Relaxed structures: C2/c Cu6Sn5(001) on Pm-3m PrMg(100)

3 cells of Cu6Sn5(001) on 8 of PrMg(100), with [100] along [01-1]; the film is strained by +1.9% and +1.0% in the plane and −1.2% along its normal. The learned potential PET-MAD placed the film on the substrate, for up to three pairs of terminations. DFT then relaxed up to 6 Å on each side of the interface, with the rest of the substrate held and the rest of the film rigid, and the same atoms of each slab alone.

The interface (54 Cu, 24 Mg, 24 Pr and 45 Sn atoms), relaxed in r2SCAN+rVV10:
147
Lattice="-7.8189 7.8189 0 -3.9095 -11.7283 0 0 0 38.4" pbc="T T F"
Mg -5.862 -5.872 6.844
Mg -9.771 -1.963 6.844
Mg -5.862 -1.963 6.844
Mg -1.953 -1.963 6.844
Mg -9.771 1.947 6.844
Mg -5.862 1.947 6.844
Mg -1.953 1.947 6.844
Mg -5.862 5.856 6.844
Pr -3.909 -7.823 8.878
Pr -7.819 -3.913 8.878
Pr -3.909 -3.913 8.878
Pr -7.819 -0.004 8.878
Pr -3.909 -0.004 8.878
Pr -7.819 3.906 8.878
Pr -3.909 3.906 8.878
Pr -7.819 7.815 8.878
Mg -5.864 -5.869 10.898
Mg -9.773 -1.959 10.898
Mg -5.864 -1.959 10.898
Mg -1.954 -1.959 10.898
Mg -9.773 1.95 10.898
Mg -5.864 1.95 10.898
Mg -1.954 1.95 10.898
Mg -5.864 5.86 10.898
Pr -3.871 -7.779 12.829
Pr -7.774 -4 12.775
Pr -3.951 -3.978 12.759
Pr -7.782 0.049 12.787
Pr -4.025 0.02 12.846
Pr -7.729 3.964 12.787
Pr -7.796 -7.779 12.893
Pr -0.118 -0.09 13.074
Mg -9.678 -2.23 14.555
Mg -1.87 -5.509 14.729
Mg -2.279 -2.15 14.708
Mg -5.823 -2.256 14.829
Mg -5.889 2.068 14.78
Mg -2.018 2.016 14.915
Mg -5.846 -5.794 14.999
Mg -9.471 -5.54 15.2
Pr -7.974 -0.008 16.144
Pr -3.468 -7.784 16.507
Sn -1.002 -0.338 16.611
Pr -4.17 -0.157 16.867
Pr -7.88 4.371 16.885
Pr -4.03 3.69 17.035
Pr -3.534 -4.108 17.314
Cu -5.495 -9.531 17.522
Pr -10.134 -2.978 17.753
Cu -9.538 -5.776 17.898
Pr -7.08 -3.95 17.89
Cu -9.138 1.961 17.997
Sn -6.465 1.585 18.334
Sn -5.401 -6.438 18.532
Cu -6.963 -1.037 18.599
Cu -2.369 -1.547 18.862
Cu -9.206 -0.235 19.029
Cu -7.764 6.574 19.168
Cu -1.555 0.73 19.343
Cu -7.745 -6.612 19.512
Sn -4.841 -2.173 19.542
Sn -3.85 -8.823 19.666
Cu -2.98 -6.274 19.763
Sn -6.303 4.237 19.754
Cu -4.033 0.313 19.923
Cu -9.251 -4.785 20.103
Sn -1.746 -3.822 20.117
Sn -3.216 2.743 20.367
Sn -8.45 -2.3 20.513
Cu -4.593 -4.557 20.616
Cu -11.112 -3.311 20.85
Cu -5.861 1.854 20.909
Sn -8.457 0.902 21.374
Sn -1.863 -0.549 21.522
Sn -7.009 -5.418 21.625
Cu -6.154 -2.931 21.834
Cu -4.979 -9.573 21.945
Cu -7.556 3.439 21.929
Sn -4.067 -6.801 22.138
Sn -5.337 -0.357 22.146
Sn -6.734 6.192 22.201
Cu -6.581 -7.826 22.807
Cu -1.407 -2.76 22.804
Cu -7.878 -1.329 22.882
Sn -3.876 -3.689 23.155
Sn -10.393 -2.353 23.208
Sn -5.143 2.857 23.228
Cu -8.38 -6.299 23.788
Cu -3.167 -1.087 23.788
Cu -9.683 0.217 23.788
Cu -4.34 -8.4 24.227
Sn -7.527 -3.757 24.23
Cu -5.644 -1.884 24.227
Sn -2.314 1.455 24.23
Sn -8.83 2.758 24.23
Cu -6.947 4.631 24.227
Cu -3.54 -5.923 24.681
Cu -10.056 -4.619 24.681
Cu -4.843 0.593 24.681
Sn -6.127 -6.632 25.257
Sn -0.914 -1.419 25.257
Sn -7.43 -0.116 25.257
Cu -3.837 -10.63 25.586
Cu -5.14 -4.114 25.586
Cu -6.443 2.402 25.586
Sn -2.827 -8.108 26.352
Sn -4.131 -1.592 26.352
Sn -5.434 4.923 26.352
Cu -5.448 -8.976 26.627
Cu -6.751 -2.46 26.627
Cu -8.055 4.056 26.627
Sn -2.875 -4.576 26.867
Sn -9.39 -3.273 26.867
Sn -4.178 1.94 26.867
Cu -7.085 -7.342 27.67
Cu -1.872 -2.13 27.67
Cu -8.388 -0.827 27.67
Sn -6.082 -4.851 27.998
Sn -0.869 0.361 27.998
Sn -7.385 1.665 27.998
Cu -8.631 -5.482 28.548
Cu -3.418 -0.27 28.548
Cu -9.934 1.033 28.548
Cu -7.862 -3.027 28.931
Cu -2.649 2.186 28.931
Cu -9.165 3.489 28.931
Sn -4.609 -7.679 28.968
Sn -5.912 -1.163 28.968
Sn -7.215 5.352 28.968
Cu -3.788 -5.101 29.388
Cu -10.304 -3.798 29.388
Cu -5.092 1.415 29.388
Sn -3.121 -2.457 30.179
Sn -9.637 -1.154 30.179
Sn -4.424 4.059 30.179
Cu -4.306 -10.088 30.301
Cu -5.609 -3.572 30.301
Cu -6.912 2.944 30.301
Cu -5.994 -8.395 31.082
Cu -7.298 -1.879 31.082
Cu -8.601 4.636 31.082
Sn -8.201 -4.492 31.183
Sn -2.988 0.72 31.183
Sn -9.504 2.024 31.183
Sn -5.249 -5.916 31.525
Sn -6.552 0.599 31.525
Sn -7.856 7.115 31.525

The strained slab of C2/c Cu6Sn5(001) alone (54 Cu and 45 Sn atoms), relaxed in r2SCAN+rVV10:
99
Lattice="-7.8189 7.8189 0 -3.9095 -11.7283 0 0 0 26.88" pbc="T T F"
Sn -5.029 -5.787 6.845
Sn -6.333 0.728 6.844
Sn -7.636 7.244 6.845
Cu -5.814 -8.258 6.935
Cu -7.117 -1.742 6.936
Cu -8.42 4.773 6.936
Cu -7.498 -6.534 7.607
Cu -2.286 -1.322 7.608
Cu -8.802 -0.019 7.608
Sn -3.479 -8.767 7.877
Cu -6.773 -4.075 7.914
Sn -4.781 -2.251 7.873
Cu -1.561 1.137 7.913
Cu -8.077 2.441 7.914
Sn -6.084 4.264 7.873
Cu -2.732 -6.191 8.305
Cu -9.247 -4.888 8.305
Cu -4.035 0.325 8.305
Sn -2.075 -3.671 8.908
Sn -8.591 -2.368 8.908
Sn -3.379 2.845 8.908
Cu -4.558 -4.623 9.283
Cu -11.074 -3.321 9.284
Cu -5.861 1.892 9.283
Sn -7.006 -5.593 10.041
Sn -1.793 -0.38 10.042
Sn -8.309 0.924 10.042
Cu -4.875 -9.488 10.306
Cu -6.179 -2.973 10.306
Cu -7.481 3.544 10.305
Sn -4.045 -6.919 10.514
Sn -5.348 -0.405 10.513
Sn -6.65 6.111 10.513
Cu -6.571 -7.889 11.312
Cu -1.358 -2.677 11.312
Cu -7.874 -1.373 11.311
Sn -3.854 -3.681 11.661
Sn -10.37 -2.378 11.661
Sn -5.157 2.834 11.661
Cu -8.383 -6.3 12.228
Cu -3.17 -1.088 12.228
Cu -9.686 0.215 12.228
Cu -4.343 -8.401 12.667
Sn -7.53 -3.759 12.67
Cu -5.647 -1.886 12.667
Sn -2.318 1.454 12.67
Sn -8.833 2.757 12.67
Cu -6.95 4.63 12.667
Cu -3.543 -5.924 13.121
Cu -10.059 -4.621 13.121
Cu -4.846 0.592 13.121
Sn -6.13 -6.633 13.698
Sn -0.917 -1.421 13.698
Sn -7.433 -0.117 13.698
Cu -3.84 -10.631 14.027
Cu -5.143 -4.115 14.027
Cu -6.446 2.4 14.027
Sn -2.831 -8.109 14.793
Sn -4.134 -1.594 14.793
Sn -5.437 4.922 14.793
Cu -5.451 -8.977 15.067
Cu -6.754 -2.461 15.067
Cu -8.058 4.055 15.067
Sn -2.878 -4.577 15.308
Sn -9.393 -3.274 15.308
Sn -4.181 1.939 15.308
Cu -7.088 -7.343 16.111
Cu -1.875 -2.131 16.111
Cu -8.391 -0.828 16.111
Sn -6.085 -4.852 16.439
Sn -0.872 0.36 16.439
Sn -7.388 1.663 16.439
Cu -8.634 -5.484 16.988
Cu -3.421 -0.271 16.988
Cu -9.937 1.032 16.988
Sn -4.612 -7.68 17.409
Cu -7.865 -3.028 17.372
Sn -5.915 -1.165 17.409
Cu -2.652 2.184 17.372
Cu -9.168 3.487 17.372
Sn -7.218 5.351 17.409
Cu -3.792 -5.102 17.829
Cu -10.307 -3.799 17.829
Cu -5.095 1.414 17.829
Sn -3.124 -2.458 18.62
Sn -9.64 -1.155 18.62
Sn -4.428 4.057 18.62
Cu -4.309 -10.089 18.742
Cu -5.612 -3.573 18.742
Cu -6.915 2.942 18.742
Cu -5.998 -8.396 19.523
Cu -7.301 -1.881 19.523
Cu -8.604 4.635 19.523
Sn -8.204 -4.493 19.624
Sn -2.991 0.719 19.624
Sn -9.507 2.022 19.624
Sn -5.252 -5.918 19.965
Sn -6.555 0.598 19.965
Sn -7.859 7.114 19.965

The interface (54 Cu, 24 Mg, 24 Pr and 45 Sn atoms), relaxed in r2SCAN+rVV10:
147
Lattice="-7.8189 7.8189 0 -3.9095 -11.7283 0 0 0 38.4" pbc="T T F"
Mg -5.862 -5.872 6.834
Mg -9.771 -1.963 6.834
Mg -5.862 -1.963 6.834
Mg -1.953 -1.963 6.834
Mg -9.771 1.947 6.834
Mg -5.862 1.947 6.834
Mg -1.953 1.947 6.834
Mg -5.862 5.856 6.834
Pr -3.909 -7.823 8.868
Pr -7.819 -3.913 8.868
Pr -3.909 -3.913 8.868
Pr -7.819 -0.004 8.868
Pr -3.909 -0.004 8.868
Pr -7.819 3.906 8.868
Pr -3.909 3.906 8.868
Pr -7.819 7.815 8.868
Mg -5.864 -5.869 10.887
Mg -9.773 -1.959 10.887
Mg -5.864 -1.959 10.887
Mg -1.954 -1.959 10.887
Mg -9.773 1.95 10.887
Mg -5.864 1.95 10.887
Mg -1.954 1.95 10.887
Mg -5.864 5.86 10.887
Pr -7.748 3.906 12.587
Pr -7.883 -3.943 12.704
Pr -0.048 -0.029 12.692
Pr -3.881 -7.749 12.835
Pr -7.701 -7.872 12.944
Pr -3.831 -3.84 12.858
Pr -7.849 -0.003 12.907
Pr -3.981 0.047 12.912
Mg -5.875 -5.588 14.694
Mg -5.989 -2.223 14.682
Mg -9.899 -2.155 14.791
Mg -9.495 2.296 14.78
Mg -5.964 5.853 14.757
Mg -5.476 -9.951 14.93
Mg -1.692 -2.101 14.876
Mg -6.101 2.297 14.987
Pr -4.051 -0.076 16.338
Pr -3.669 -7.207 16.589
Pr -7.806 -0.257 16.77
Pr -7.229 -7.894 16.93
Pr -7.934 -4.115 16.987
Pr -3.983 -3.463 17.243
Sn -6.243 5.182 17.525
Sn -10.258 -2.135 17.748
Pr -0.786 -0.421 17.869
Sn -5.768 2.112 17.993
Pr -8.727 3.068 18.078
Sn -5.743 -5.642 18.72
Cu -3.023 1.463 18.696
Sn -4.804 -8.702 19.142
Sn -6 -1.751 19.084
Cu -3.467 -0.941 19.051
Cu -9.79 0.321 19.056
Cu -8.269 -6.059 19.263
Cu -7.317 0.596 19.626
Cu -3.398 -5.554 19.789
Cu -9.965 -4.278 19.764
Cu -7.411 5.279 19.814
Cu -4.9 0.77 20.129
Sn -2.353 -2.981 20.196
Sn -8.849 -1.849 20.312
Sn -3.87 3.342 20.369
Cu -5.098 -3.865 20.675
Cu -3.809 -10.491 20.824
Cu -6.494 2.684 20.761
Cu -3.142 -7.991 21.266
Cu -4.366 -1.514 21.347
Sn -2.439 0.372 21.26
Sn -9.077 1.746 21.293
Sn -7.667 -4.722 21.378
Cu -5.593 5.046 21.414
Cu -5.471 -8.783 21.817
Cu -6.726 -2.284 21.846
Cu -8.104 4.207 21.85
Sn -4.795 -6.106 22.202
Sn -7.381 6.866 22.183
Sn -6.151 0.324 22.339
Cu -7.272 -7.143 22.672
Cu -2.119 -1.963 22.659
Cu -8.652 -0.634 22.661
Sn -3.323 -9.529 23.406
Sn -4.594 -3.023 23.432
Sn -5.931 3.489 23.425
Cu -2.489 -6.879 23.683
Cu -9.005 -5.576 23.683
Cu -3.793 -0.363 23.683
Sn -1.618 -4.24 23.963
Sn -8.133 -2.937 23.963
Sn -2.921 2.276 23.963
Cu -4.147 -5.274 24.727
Cu -10.663 -3.971 24.727
Cu -5.451 1.241 24.727
Sn -6.661 -6.272 25.057
Sn -1.448 -1.059 25.057
Sn -7.964 0.244 25.057
Cu -4.645 -10.193 25.638
Cu -5.948 -3.677 25.638
Cu -7.251 2.839 25.638
Sn -3.792 -7.651 26.08
Cu -8.425 -4.475 26.077
Sn -5.096 -1.135 26.08
Cu -3.212 0.738 26.077
Cu -9.728 2.041 26.077
Sn -6.399 5.38 26.08
Cu -6.321 -8.513 26.531
Cu -1.109 -3.3 26.531
Cu -7.624 -1.997 26.531
Sn -3.688 -3.96 27.111
Sn -10.204 -2.657 27.111
Sn -4.991 2.556 27.111
Cu -7.932 -6.719 27.453
Cu -2.72 -1.507 27.453
Cu -9.236 -0.204 27.453
Sn -6.937 -4.208 28.24
Sn -1.724 1.004 28.24
Sn -8.24 2.308 28.24
Cu -2.989 -6.326 28.435
Cu -9.505 -5.023 28.435
Cu -4.292 0.19 28.435
Sn -5.598 -7.152 28.646
Sn -6.901 -0.636 28.646
Sn -8.204 5.88 28.646
Cu -4.609 -4.676 29.461
Cu -11.124 -3.373 29.461
Cu -5.912 1.84 29.461
Sn -3.612 -2.113 30.005
Sn -10.128 -0.81 30.005
Sn -4.915 4.403 30.005
Cu -4.83 -9.413 30.406
Cu -6.134 -2.897 30.406
Cu -7.437 3.619 30.406
Cu -4.134 -6.895 30.76
Cu -5.437 -0.38 30.76
Cu -6.74 6.136 30.76
Sn -2.254 -5.039 30.86
Sn -8.77 -3.736 30.86
Sn -3.557 1.477 30.86
Cu -6.52 -7.792 31.057
Cu -1.308 -2.58 31.057
Cu -7.824 -1.277 31.057
Sn -6.114 -5.304 31.66
Sn -0.902 -0.091 31.66
Sn -7.417 1.212 31.66

The strained slab of C2/c Cu6Sn5(001) alone (54 Cu and 45 Sn atoms), relaxed in r2SCAN+rVV10:
99
Lattice="-7.8189 7.8189 0 -3.9095 -11.7283 0 0 0 26.88" pbc="T T F"
Sn -4.154 -11.331 6.676
Sn -6.927 1.936 6.86
Sn -5.716 -4.843 7.272
Sn -4.028 -7.848 7.439
Sn -5.299 -1.484 7.439
Sn -6.716 5.042 7.48
Cu -8.172 -5.622 7.675
Cu -2.787 -0.359 7.701
Cu -9.331 0.8 7.697
Cu -5.885 -9.681 7.797
Cu -4.685 1.164 8.374
Cu -3.387 -5.389 8.473
Cu -9.987 -4.11 8.47
Sn -2.453 -2.902 8.504
Sn -7.644 -7.986 8.576
Sn -9.022 -1.674 8.576
Cu -0.635 -1.089 8.84
Cu -7.126 0.124 8.752
Cu -3.717 -10.12 9.336
Cu -6.209 2.945 9.386
Cu -4.91 -3.533 9.468
Sn -7.496 -4.328 9.841
Cu -4.135 -1.096 9.846
Sn -8.786 2.208 9.788
Cu -2.837 -7.576 9.875
Cu -9.337 -6.275 9.869
Sn -2.31 0.825 10.031
Cu -5.3 -8.343 10.129
Cu -6.578 -1.843 10.219
Cu -7.852 4.655 10.204
Sn -4.638 -5.825 10.825
Sn -5.811 0.742 10.907
Sn -11.025 -4.48 10.963
Cu -7.12 -6.806 11.134
Cu -1.868 -1.61 11.124
Cu -8.395 -0.244 11.104
Sn -3.061 -9.136 11.906
Sn -4.344 -2.609 11.943
Sn -5.679 3.893 11.922
Cu -2.215 -6.467 12.21
Cu -8.731 -5.164 12.21
Cu -3.518 0.049 12.21
Sn -6.556 -9.04 12.49
Sn -1.343 -3.828 12.49
Sn -7.859 -2.525 12.49
Cu -3.873 -4.862 13.255
Cu -10.389 -3.559 13.255
Cu -5.177 1.653 13.255
Sn -6.387 -5.86 13.585
Sn -1.174 -0.647 13.585
Sn -7.69 0.656 13.585
Cu -4.371 -9.78 14.165
Cu -5.674 -3.265 14.165
Cu -6.977 3.251 14.165
Sn -3.518 -7.239 14.607
Cu -8.151 -4.063 14.604
Sn -4.822 -0.723 14.607
Cu -2.938 1.15 14.604
Cu -9.454 2.453 14.604
Sn -6.125 5.793 14.607
Cu -6.047 -8.101 15.058
Cu -7.35 -1.585 15.058
Cu -8.653 4.931 15.058
Sn -3.414 -3.548 15.638
Sn -9.929 -2.245 15.638
Sn -4.717 2.968 15.638
Cu -7.658 -6.307 15.98
Cu -2.446 -1.095 15.98
Cu -8.961 0.208 15.98
Sn -6.663 -3.796 16.768
Sn -1.45 1.417 16.768
Sn -7.966 2.72 16.768
Cu -2.715 -5.914 16.962
Cu -9.231 -4.611 16.962
Cu -4.018 0.602 16.962
Sn -5.324 -6.74 17.173
Sn -6.627 -0.224 17.173
Sn -7.93 6.292 17.173
Cu -4.335 -4.264 17.988
Cu -10.85 -2.961 17.988
Cu -5.638 2.252 17.988
Sn -8.55 -6.913 18.532
Sn -3.338 -1.701 18.532
Sn -9.854 -0.398 18.532
Cu -4.556 -9.001 18.934
Cu -5.859 -2.485 18.934
Cu -7.163 4.031 18.934
Cu -3.86 -6.483 19.288
Cu -10.375 -5.18 19.288
Cu -5.163 0.032 19.288
Sn -1.98 -4.627 19.388
Sn -8.495 -3.324 19.388
Sn -3.283 1.889 19.388
Cu -6.246 -7.38 19.585
Cu -1.034 -2.168 19.585
Cu -7.549 -0.865 19.585
Sn -5.84 -4.891 20.188
Sn -0.628 0.321 20.188
Sn -7.143 1.624 20.188

The interface (54 Cu, 24 Mg, 24 Pr and 45 Sn atoms), relaxed in r2SCAN+rVV10:
147
Lattice="-7.8189 7.8189 0 -3.9095 -11.7283 0 0 0 38.4" pbc="T T F"
Pr -3.913 -7.82 7.14
Pr -7.823 -3.911 7.14
Pr -3.913 -3.911 7.14
Pr -7.823 -0.001 7.14
Pr -3.913 -0.002 7.14
Pr -0.004 -0.002 7.14
Pr -7.823 3.908 7.14
Pr -3.913 3.908 7.14
Mg -5.865 -5.865 9.022
Mg -1.956 -5.865 9.022
Mg -9.775 -1.955 9.022
Mg -5.865 -1.955 9.022
Mg -1.956 -1.955 9.022
Mg -5.865 1.954 9.022
Mg -1.956 1.954 9.022
Mg -5.865 5.864 9.022
Pr -3.913 -7.818 11.025
Pr -7.823 -3.908 11.025
Pr -3.913 -3.908 11.025
Pr -7.823 0.001 11.025
Pr -3.913 0.001 11.025
Pr -0.004 0.001 11.025
Pr -7.823 3.911 11.025
Pr -3.913 3.911 11.025
Mg -9.605 -5.615 12.844
Mg -6.001 -5.82 12.934
Mg -9.625 -1.96 12.941
Mg -2.053 -1.829 13.001
Mg -6.041 -2.031 13.141
Mg -5.968 1.721 13.104
Mg -2.058 1.807 13.123
Mg -9.543 1.931 13.138
Pr -7.675 4.363 14.482
Pr -3.962 -7.7 14.759
Pr -4.072 3.894 14.793
Pr -4.013 -4.137 15.117
Pr -11.398 -3.6 15.121
Pr -4.018 -0.368 15.167
Pr -7.792 -4.312 15.467
Pr -8.225 -0.439 15.6
Mg -6.258 1.948 16.049
Mg -2.08 1.828 16.613
Mg -9.11 2.628 16.709
Mg -1.351 -1.842 16.948
Mg -6.062 -6.838 17.105
Mg -5.939 -2.292 17.386
Cu -10.491 -4.885 17.53
Cu -3.676 -6.179 17.585
Cu -5.493 0.206 17.681
Mg -6.676 4.327 17.66
Mg -3.706 -8.818 17.949
Sn -9.195 -2.618 17.856
Sn -4.332 2.676 18.128
Sn -3.236 -3.666 18.232
Cu -0.581 0.445 18.47
Cu -5.641 -4.675 18.566
Sn -8.203 -5.557 18.655
Sn -3.189 -0.286 18.717
Cu -6.995 1.867 18.671
Sn -9.383 0.789 18.838
Cu -5.943 -9.48 19.515
Cu -8.637 3.54 19.533
Cu -7.285 -3.084 19.64
Sn -4.93 -6.949 19.93
Sn -7.602 6.067 19.896
Sn -6.39 -0.563 19.964
Cu -7.574 -7.724 20.407
Cu -2.388 -2.494 20.426
Cu -9.015 -1.379 20.356
Cu -6.808 -5.265 20.924
Sn -4.912 -3.366 20.943
Cu -1.637 -0.031 20.875
Sn -3.658 -9.921 20.967
Cu -8.087 1.299 21.01
Sn -6.207 3.177 20.959
Cu -9.232 -6.033 21.309
Cu -4.042 -0.811 21.348
Cu -2.684 -7.37 21.365
Sn -2.061 -4.74 21.926
Sn -8.608 -3.485 21.942
Sn -3.374 1.776 21.905
Cu -4.55 -5.753 22.258
Cu -11.097 -4.479 22.254
Cu -5.87 0.753 22.258
Sn -7.073 -6.8 23.015
Sn -1.867 -1.585 23.002
Sn -8.381 -0.306 23.026
Cu -4.936 -10.675 23.291
Cu -6.24 -4.16 23.291
Cu -7.543 2.356 23.291
Sn -4.065 -8.036 23.57
Sn -5.368 -1.521 23.57
Sn -6.671 4.995 23.57
Cu -1.382 -3.858 24.335
Cu -7.898 -2.555 24.335
Cu -2.685 2.657 24.335
Sn -3.895 -4.856 24.665
Sn -10.411 -3.552 24.665
Sn -5.199 1.66 24.665
Cu -3.183 -2.261 25.245
Cu -9.698 -0.958 25.245
Cu -4.486 4.255 25.245
Cu -4.356 -9.574 25.684
Sn -7.543 -4.932 25.687
Cu -5.659 -3.059 25.684
Sn -2.33 0.281 25.687
Sn -8.846 1.584 25.687
Cu -6.962 3.457 25.684
Cu -3.556 -7.097 26.138
Cu -4.859 -0.581 26.138
Cu -6.162 5.935 26.138
Sn -6.135 -7.757 26.718
Sn -0.922 -2.544 26.718
Sn -7.438 -1.241 26.718
Cu -5.167 -5.303 27.06
Cu -6.47 1.212 27.06
Cu -7.773 7.728 27.06
Sn -4.171 -2.792 27.848
Sn -10.687 -1.489 27.848
Sn -5.475 3.724 27.848
Cu -5.436 -10.123 28.042
Cu -6.74 -3.607 28.042
Cu -8.043 2.909 28.042
Sn -2.833 -5.736 28.253
Sn -9.348 -4.433 28.253
Sn -4.136 0.78 28.253
Cu -7.056 -8.473 29.068
Cu -1.843 -3.26 29.068
Cu -8.359 -1.957 29.068
Sn -6.059 -5.909 29.612
Sn -0.847 -0.697 29.612
Sn -7.362 0.607 29.612
Cu -8.581 -6.693 30.014
Cu -3.368 -1.481 30.014
Cu -9.884 -0.178 30.014
Cu -7.884 -4.176 30.368
Cu -2.671 1.036 30.368
Cu -9.187 2.34 30.368
Sn -4.701 -8.835 30.468
Sn -6.004 -2.32 30.468
Sn -7.307 4.196 30.468
Cu -3.755 -6.376 30.665
Cu -10.271 -5.073 30.665
Cu -5.058 0.139 30.665
Sn -3.349 -3.888 31.268
Sn -9.864 -2.584 31.268
Sn -4.652 2.628 31.268
